Relaxed structures from a DFT study of bis(1-dimethylamino-2-methyl-2-propoxo)nickel adsorbed on α-cristobalite SiO2(101) with 4.9 single silanols per nm²

They can include metastable forms and reference structures, such as a clean host or a free molecule. Learned potentials proposed many of the starting structures, and made any amorphous part.

A slab (C12H44N2NiO66Si32), relaxed in r2SCAN+rVV10 with the first 40 atoms held:
157
Lattice="12.8567 0 0 -2.0524 12.6918 0 0 0 32" pbc="T T F"
H 7.08 2.814 5
H 3.353 5.987 5
H -0.375 9.16 5
H 8.755 12.333 5
H 1.73 0.184 5.474
H 10.859 3.357 5.474
H 7.132 6.53 5.474
H 3.405 9.703 5.474
O 5.86 1.102 6.332
O 2.133 4.275 6.332
O 11.262 7.448 6.332
O 7.535 10.621 6.332
Si 6.589 2.542 6.355
Si 2.862 5.715 6.355
Si -0.866 8.888 6.355
Si 8.264 12.061 6.355
Si 2.254 0.294 6.843
O 9.267 0.518 6.773
Si 11.383 3.467 6.843
O 5.539 3.691 6.773
Si 7.656 6.64 6.843
O 1.812 6.864 6.773
Si 3.929 9.813 6.843
O 10.941 10.037 6.773
O 0 2.816 6.898
O 9.129 5.989 6.898
O 5.402 9.162 6.898
O 1.675 12.335 6.898
Si 5.232 0.017 7.345
O 2.383 1.84 7.29
Si 1.505 3.19 7.345
O 11.512 5.013 7.29
Si 10.634 6.363 7.345
O 7.785 8.186 7.29
Si 6.907 9.536 7.345
O 4.058 11.358 7.29
O 7.806 2.577 7.414
O 4.078 5.75 7.414
O 0.351 8.923 7.414
O 9.48 12.096 7.414
Si 1.648 8.064 7.849
Si 10.779 11.238 7.849
Si 9.108 1.718 7.853
O 10.406 2.679 7.864
Si 5.376 4.894 7.855
O 6.682 5.845 7.865
O 2.953 9.018 7.865
O -0.774 12.192 7.864
O 5.244 0.649 8.834
O 1.527 3.862 8.803
O 10.637 6.989 8.835
O 6.945 10.163 8.826
O 1.431 7.483 9.34
O 10.582 10.661 9.343
O 8.948 1.133 9.351
O 5.176 4.346 9.365
O 0.108 2.165 10.212
Si 0.868 3.596 10.242
Si 4.607 0.41 10.296
O 9.201 5.361 10.317
Si 9.997 6.774 10.3
O 5.487 8.513 10.269
Si 6.289 9.923 10.274
O 1.788 11.673 10.289
O 3.589 1.613 10.649
O -0.173 4.779 10.591
O 8.999 7.991 10.649
O 5.27 11.134 10.585
Si 9.422 1.346 10.886
Si 5.658 4.536 10.899
Si 1.943 7.666 10.864
Si 11.096 10.871 10.864
O 3.416 7.036 11.042
O 7.122 3.896 11.12
O -0.3 10.217 11.065
O 10.906 0.768 11.156
O -1.619 12.438 11.228
O 9.505 2.914 11.259
O 2.047 3.642 11.338
O 5.781 6.089 11.334
O 2.078 9.227 11.261
O 5.781 0.404 11.412
Si 12.464 1.126 11.359
Si 8.661 4.283 11.401
O 11.177 6.775 11.407
Si 4.936 7.465 11.38
O 7.444 9.942 11.4
Si 1.234 10.601 11.372
O 8.376 0.549 11.827
Si 3.333 2.755 11.776
Si -0.369 5.895 11.751
O 0.913 6.88 11.834
Si 8.788 9.127 11.794
O 10.052 10.13 11.845
Si 5.059 12.223 11.763
O 4.622 3.743 11.862
O -0.113 1.809 12.818
O 8.786 4.875 12.911
O 5.142 8.095 12.867
O 1.339 11.209 12.875
H 4.968 9.038 12.998
H 0.826 1.821 13.075
O 4.846 11.396 13.129
H 6.307 1.963 13.25
O 2.96 2.051 13.166
H -0.416 4.231 13.239
O -0.669 5.16 13.173
H 9.662 5.163 13.197
H 2.156 11.628 13.174
O 8.637 8.484 13.272
H 7.811 8.019 13.441
H 4.369 11.761 13.936
H 7.71 2.724 14.035
C 6.934 1.957 14.138
H 3.185 2.367 14.115
H 5.422 3.816 14.148
H 3.352 4.815 14.199
H 7.406 0.987 14.263
H 0.047 12.526 14.326
H 3.083 9.643 14.507
C 5.564 3.63 15.212
H 1.195 10.787 15.158
O 3.509 12.202 15.219
N 6.105 2.24 15.328
C 3.435 4.919 15.283
C 1.894 0.072 15.366
H 4.609 9.763 15.405
H 1.549 1.1 15.454
H 3.938 5.866 15.489
C 3.522 9.8 15.494
Ni 4.595 1.05 15.556
O 3.509 2.538 15.587
H 6.304 4.348 15.584
H 2.429 4.962 15.703
H -0.925 12.084 15.755
C 4.198 3.743 15.89
H 3.206 8.98 16.142
C 3.091 11.145 16.074
C 1.56 11.199 16.098
N 1.083 12.615 16.162
H 7.841 2.76 16.417
C 6.978 2.092 16.514
H 7.319 1.06 16.562
H 1.122 10.624 16.921
H 6.436 2.337 17.422
C 4.264 3.914 17.409
H 4.812 11.184 17.366
C 3.732 11.323 17.453
C 2.823 0.321 17.553
H 2.534 1.369 17.554
H 4.906 4.751 17.694
H 3.26 4.105 17.792
H 3.561 12.33 17.836
H 4.63 3.007 17.891
H -0.054 12.398 17.932
H 3.691 0.182 18.191
H 3.349 10.598 18.176

A slab (C12H44N2NiO66Si32), relaxed in r2SCAN+rVV10 with the first 40 atoms held:
157
Lattice="12.8567 0 0 -2.0524 12.6918 0 0 0 32" pbc="T T F"
H 7.08 2.814 5
H 3.353 5.987 5
H -0.375 9.16 5
H 8.755 12.333 5
H 1.73 0.184 5.474
H 10.859 3.357 5.474
H 7.132 6.53 5.474
H 3.405 9.703 5.474
O 5.86 1.102 6.332
O 2.133 4.275 6.332
O 11.262 7.448 6.332
O 7.535 10.621 6.332
Si 6.589 2.542 6.355
Si 2.862 5.715 6.355
Si -0.866 8.888 6.355
Si 8.264 12.061 6.355
Si 2.254 0.294 6.843
O 9.267 0.518 6.773
Si 11.383 3.467 6.843
O 5.539 3.691 6.773
Si 7.656 6.64 6.843
O 1.812 6.864 6.773
Si 3.929 9.813 6.843
O 10.941 10.037 6.773
O 0 2.816 6.898
O 9.129 5.989 6.898
O 5.402 9.162 6.898
O 1.675 12.335 6.898
Si 5.232 0.017 7.345
O 2.383 1.84 7.29
Si 1.505 3.19 7.345
O 11.512 5.013 7.29
Si 10.634 6.363 7.345
O 7.785 8.186 7.29
Si 6.907 9.536 7.345
O 4.058 11.358 7.29
O 7.806 2.577 7.414
O 4.078 5.75 7.414
O 0.351 8.923 7.414
O 9.48 12.096 7.414
Si 1.648 8.062 7.849
Si 10.775 11.239 7.842
Si 9.11 1.718 7.853
O 10.407 2.68 7.863
Si 5.377 4.894 7.855
O 6.682 5.846 7.864
O 2.951 9.02 7.866
O -0.772 12.186 7.867
O 5.222 0.616 8.849
O 1.546 3.865 8.802
O 10.659 7.005 8.827
O 6.942 10.172 8.825
O 1.441 7.463 9.335
O 10.525 10.658 9.324
O 8.967 1.133 9.352
O 5.193 4.346 9.366
O 0.222 2.108 10.212
Si 0.928 3.565 10.252
O 9.267 5.322 10.264
Si 10.034 6.749 10.289
O 5.517 8.508 10.269
Si 6.317 9.92 10.286
Si 4.669 0.413 10.356
O 1.86 11.676 10.448
O -0.153 4.709 10.617
O 5.297 11.112 10.649
O 3.641 1.605 10.718
O 9.016 7.939 10.668
Si -1.743 10.821 10.817
Si 9.488 1.331 10.876
Si 5.708 4.539 10.89
Si 1.971 7.62 10.854
O -0.281 10.136 10.881
O 3.453 7.007 11.015
O 10.982 0.758 11.106
O 7.176 3.899 11.089
O -1.565 12.372 11.232
Si 12.541 1.079 11.349
O 9.558 2.897 11.265
O 2.111 3.645 11.339
O 5.832 6.092 11.325
O 2.088 9.176 11.276
O 5.901 0.472 11.399
Si 8.719 4.271 11.37
O 11.22 6.746 11.391
Si 4.966 7.454 11.37
O 7.498 9.924 11.387
Si 1.211 10.529 11.367
O 8.484 0.515 11.837
Si 3.395 2.774 11.819
Si -0.341 5.851 11.751
O 0.954 6.82 11.828
Si 8.825 9.093 11.796
O 10.117 10.066 11.839
Si 5.125 12.24 11.803
O 4.69 3.755 11.874
O -0.056 1.755 12.814
O 8.855 4.91 12.861
O 5.148 8.081 12.862
O 1.186 11.067 12.907
H 4.981 9.025 12.993
H 0.875 1.794 13.091
H 9.741 5.167 13.145
O 3.018 2.154 13.247
O -0.667 5.149 13.185
O 4.906 11.462 13.191
H 6.667 2.036 13.263
H -0.391 4.231 13.283
O 8.671 8.476 13.285
H 7.852 8 13.457
H 0.644 10.542 13.5
H 8.113 2.831 13.928
H 5.797 3.932 14.031
H 4.591 11.897 14.038
C 7.334 2.088 14.122
H 3.42 2.44 14.146
H 3.703 4.895 14.06
H 7.791 1.119 14.304
H 0.663 12.655 14.483
H 3.871 9.822 14.957
C 5.958 3.83 15.104
C 3.78 5.041 15.139
N 6.559 2.477 15.318
H 4.242 6.016 15.312
H 1.988 11 15.322
H 6.665 4.606 15.416
C 2.478 0.151 15.526
O 4.169 12.468 15.529
H 2.046 1.144 15.621
O 3.952 2.675 15.555
H 2.773 5.055 15.56
Ni 5.118 1.252 15.67
C 4.592 3.923 15.788
H 5.376 10.142 15.83
C 4.291 10.088 15.928
H -0.288 12.097 15.898
N 3.716 0.095 16.333
H 8.328 3.142 16.263
C 2.224 11.406 16.306
C 3.751 11.436 16.404
C 7.488 2.468 16.469
H 7.854 1.452 16.604
H 4.047 9.297 16.641
H 1.738 10.789 17.072
C 4.669 4.164 17.296
H 6.981 2.797 17.371
H 5.274 5.042 17.538
C 3.367 0.516 17.707
H 3.033 1.551 17.672
H 3.661 4.324 17.685
H 5.083 3.295 17.81
H 5.375 11.569 17.806
C 4.293 11.714 17.811
H 6.159 0.057 18.102
H 0.508 12.572 18.091
H 4.226 0.433 18.364
H 3.859 11.047 18.561

The free adsorbate (C12H28N2NiO2), relaxed in r2SCAN+rVV10:
45
C12H28N2NiO2
Ni -0.083 -0.033 -0.367
O 0.985 -1.512 -0.539
C 0.497 -2.582 0.22
C 1.082 -3.886 -0.32
C 0.902 -2.423 1.693
C -1.023 -2.594 0.013
N -1.55 -1.196 0.068
C -2.106 -0.872 1.398
C -2.62 -1.004 -0.932
H 0.831 -3.998 -1.376
H 2.169 -3.856 -0.23
H 0.714 -4.757 0.228
H 1.986 -2.52 1.772
H 0.639 -1.428 2.056
H 0.441 -3.176 2.341
H -1.208 -2.964 -0.996
H -1.571 -3.229 0.72
H -2.988 -1.494 1.594
H -1.363 -1.058 2.168
H -2.377 0.182 1.401
H -2.952 0.031 -0.882
H -2.221 -1.206 -1.924
H -3.455 -1.685 -0.727
O -1.176 1.435 -0.304
C -0.452 2.599 -0.022
C -0.186 2.714 1.487
C -1.261 3.813 -0.479
C 0.833 2.517 -0.855
N 1.387 1.129 -0.794
C 1.944 0.734 -2.103
C 2.461 1.011 0.212
H -1.136 2.868 2.001
H 0.48 3.545 1.736
H 0.241 1.785 1.87
H -0.727 4.75 -0.299
H -2.203 3.843 0.07
H -1.488 3.731 -1.543
H 0.556 2.701 -1.894
H 1.605 3.241 -0.569
H 2.305 -0.289 -2.025
H 2.761 1.409 -2.386
H 1.158 0.78 -2.854
H 3.319 1.626 -0.088
H 2.105 1.35 1.18
H 2.749 -0.036 0.276
